Relaxed surfaces of CaRu45Mo4Os6 (P-6m2)

Miller indices refer to the conventional cell with roughly a = 5.4 Å, c = 30.2 Å. A slab's termination, or an adsorbate's site, needn't be the most stable one. Unless it was free, the lattice is the bulk crystal's, which may come from another functional.

A (0001) slab with Ca2Mo4Os6Ru42 beyond the crystal's formula (Ca3Mo8Os12Ru87), relaxed in r2SCAN:
110
Lattice="5.4429 0 0 -2.7214 4.7137 0 0 0 75.3693" pbc="T T F"
Ca 0 0 7.489
Ru 1.428 0.825 9.812
Ru 4.015 0.825 9.812
Ru 0 3.142 9.788
Ru 2.721 3.064 9.812
Mo 0 0 11.836
Ru -1.327 2.376 11.885
Ru 1.327 2.376 11.885
Ru 0 4.675 11.885
Ru 1.381 0.797 14.023
Ru 4.062 0.797 14.023
Os 0 3.142 14.04
Ru 2.721 3.119 14.023
Mo 0 0 16.156
Ru -1.347 2.365 16.205
Ru 1.347 2.365 16.205
Ru 0 4.698 16.205
Ru 1.366 0.788 18.347
Ru 4.077 0.788 18.347
Os 0 3.142 18.308
Ru 2.721 3.137 18.347
Os 0 0 20.462
Ru -1.343 2.367 20.469
Ru 1.343 2.367 20.469
Ru 0 4.693 20.469
Ru 1.361 0.786 22.601
Ru 4.082 0.786 22.601
Ru 0 3.142 22.602
Ru 2.721 3.142 22.601
Os 0 0 24.741
Ru -1.344 2.367 24.729
Ru 1.344 2.367 24.729
Ru 0 4.694 24.729
Ru 1.367 0.789 26.852
Ru 4.076 0.789 26.852
Os 0 3.142 26.894
Ru 2.721 3.136 26.852
Ru -1.348 2.364 28.997
Ru 1.348 2.364 28.997
Ru 0 4.699 28.997
Mo 0 0 29.054
Ru 1.378 0.796 31.163
Ru 4.065 0.796 31.163
Os 0 3.142 31.186
Ru 2.721 3.122 31.163
Mo 0 0 33.344
Ru -1.34 2.369 33.298
Ru 1.34 2.369 33.298
Ru 0 4.69 33.298
Ru 1.407 0.813 35.407
Ru 4.035 0.813 35.407
Ru 2.721 3.089 35.407
Ru 0 3.142 35.555
Ca 0 0 37.685
Ru -1.355 2.36 37.685
Ru 1.355 2.36 37.685
Ru 0 4.707 37.685
Ru 0 3.142 39.814
Ru 1.407 0.813 39.962
Ru 4.035 0.813 39.962
Ru 2.721 3.089 39.962
Mo 0 0 42.025
Ru -1.34 2.369 42.072
Ru 1.34 2.369 42.072
Ru 0 4.69 42.072
Ru 1.378 0.796 44.206
Ru 4.065 0.796 44.206
Os 0 3.142 44.183
Ru 2.721 3.122 44.206
Mo 0 0 46.315
Ru -1.348 2.364 46.372
Ru 1.348 2.364 46.372
Ru 0 4.699 46.372
Ru 1.367 0.789 48.517
Ru 4.076 0.789 48.517
Os 0 3.142 48.475
Ru 2.721 3.136 48.517
Os 0 0 50.628
Ru -1.344 2.367 50.64
Ru 1.344 2.367 50.64
Ru 0 4.694 50.64
Ru 1.361 0.786 52.768
Ru 4.082 0.786 52.768
Ru 0 3.142 52.767
Ru 2.721 3.142 52.768
Os 0 0 54.907
Ru -1.343 2.367 54.9
Ru 1.343 2.367 54.9
Ru 0 4.693 54.9
Ru 1.366 0.788 57.022
Ru 4.077 0.788 57.022
Ru 2.721 3.137 57.022
Os 0 3.142 57.061
Mo 0 0 59.214
Ru -1.347 2.365 59.165
Ru 1.347 2.365 59.165
Ru 0 4.698 59.165
Ru 1.381 0.797 61.347
Ru 4.062 0.797 61.347
Os 0 3.142 61.329
Ru 2.721 3.119 61.347
Mo 0 0 63.533
Ru -1.327 2.376 63.484
Ru 1.327 2.376 63.484
Ru 0 4.675 63.484
Ru 1.428 0.825 65.557
Ru 4.015 0.825 65.557
Ru 0 3.142 65.581
Ru 2.721 3.064 65.557
Ca 0 0 67.881

A (0001) slab with Ca2Mo4Os6Ru40 beyond the crystal's formula (Ca3Mo8Os12Ru85), relaxed in r2SCAN:
108
Lattice="5.4429 0 0 -2.7214 4.7137 0 0 0 75.3693" pbc="T T F"
Ca 1.447 0.836 8.59
Ru 4.125 0.708 9.879
Ru -0.08 3.096 9.873
Ru 2.676 3.219 9.879
Mo 0.028 0.016 11.898
Ru 1.309 2.315 11.877
Ru 4.054 2.341 11.92
Ru -0.062 4.69 11.877
Ru 1.348 0.778 14.048
Ru 4.036 0.761 14.037
Os -0.022 3.13 14.032
Ru 2.677 3.115 14.037
Ru 1.32 2.348 16.202
Ru 4.068 2.349 16.176
Ru -0.028 4.683 16.202
Mo 2.7 4.701 16.178
Ru 1.34 0.774 18.35
Ru 4.051 0.772 18.347
Os -0.028 3.126 18.309
Ru 2.694 3.122 18.347
Ru 4.07 2.35 20.467
Ru 1.313 2.352 20.474
Ru -0.027 4.675 20.474
Os 2.693 4.697 20.469
Ru 1.332 0.769 22.595
Ru 4.052 0.769 22.602
Ru -0.03 3.125 22.605
Ru 2.692 3.125 22.602
Ru 1.314 2.35 24.73
Ru 4.07 2.35 24.728
Ru -0.03 4.677 24.73
Os 2.692 4.697 24.743
Ru 1.337 0.772 26.851
Ru 4.047 0.771 26.854
Os -0.03 3.125 26.897
Ru 2.691 3.119 26.854
Ru 1.319 2.347 28.998
Ru 4.065 2.347 28.996
Ru -0.029 4.683 28.998
Mo 2.692 4.697 29.056
Ru 1.349 0.779 31.163
Ru 4.035 0.779 31.164
Os -0.029 3.126 31.188
Ru 2.692 3.105 31.164
Ru 1.311 2.352 33.299
Ru 4.074 2.352 33.298
Ru -0.029 4.673 33.299
Mo 2.692 4.697 33.347
Ru 1.378 0.796 35.407
Ru 4.005 0.795 35.408
Ru 2.691 3.071 35.408
Ru -0.028 3.126 35.555
Ru 1.326 2.345 37.685
Ru 4.059 2.344 37.685
Ru -0.028 4.69 37.685
Ca 2.694 4.698 37.685
Ru -0.028 3.126 39.814
Ru 1.378 0.796 39.962
Ru 4.005 0.795 39.961
Ru 2.691 3.071 39.961
Mo 2.692 4.697 42.023
Ru 1.311 2.352 42.071
Ru 4.074 2.352 42.072
Ru -0.029 4.673 42.071
Ru 1.349 0.779 44.206
Ru 4.035 0.779 44.205
Os -0.029 3.126 44.181
Ru 2.692 3.105 44.205
Mo 2.692 4.697 46.313
Ru 1.319 2.347 46.372
Ru 4.065 2.347 46.374
Ru -0.029 4.683 46.372
Ru 1.337 0.772 48.518
Ru 4.047 0.771 48.516
Os -0.03 3.125 48.472
Ru 2.691 3.119 48.516
Ru 1.314 2.35 50.639
Ru 4.07 2.35 50.641
Ru -0.03 4.677 50.639
Os 2.692 4.697 50.626
Ru 1.332 0.769 52.775
Ru 4.052 0.769 52.768
Ru -0.03 3.125 52.765
Ru 2.692 3.125 52.768
Ru 4.07 2.35 54.902
Ru 1.313 2.352 54.896
Ru -0.027 4.675 54.896
Os 2.693 4.697 54.9
Ru 1.34 0.774 57.019
Ru 4.051 0.772 57.022
Ru 2.694 3.122 57.022
Os -0.028 3.126 57.06
Ru 1.32 2.348 59.167
Ru 4.068 2.349 59.194
Ru -0.028 4.683 59.167
Mo 2.7 4.701 59.192
Ru 1.348 0.778 61.321
Ru 4.036 0.761 61.332
Os -0.022 3.13 61.337
Ru 2.677 3.115 61.332
Ru 4.054 2.341 63.45
Mo 0.028 0.016 63.472
Ru 1.309 2.315 63.492
Ru -0.062 4.69 63.492
Ru 4.125 0.708 65.491
Ru -0.08 3.096 65.496
Ru 2.676 3.219 65.491
Ca 1.447 0.836 66.78
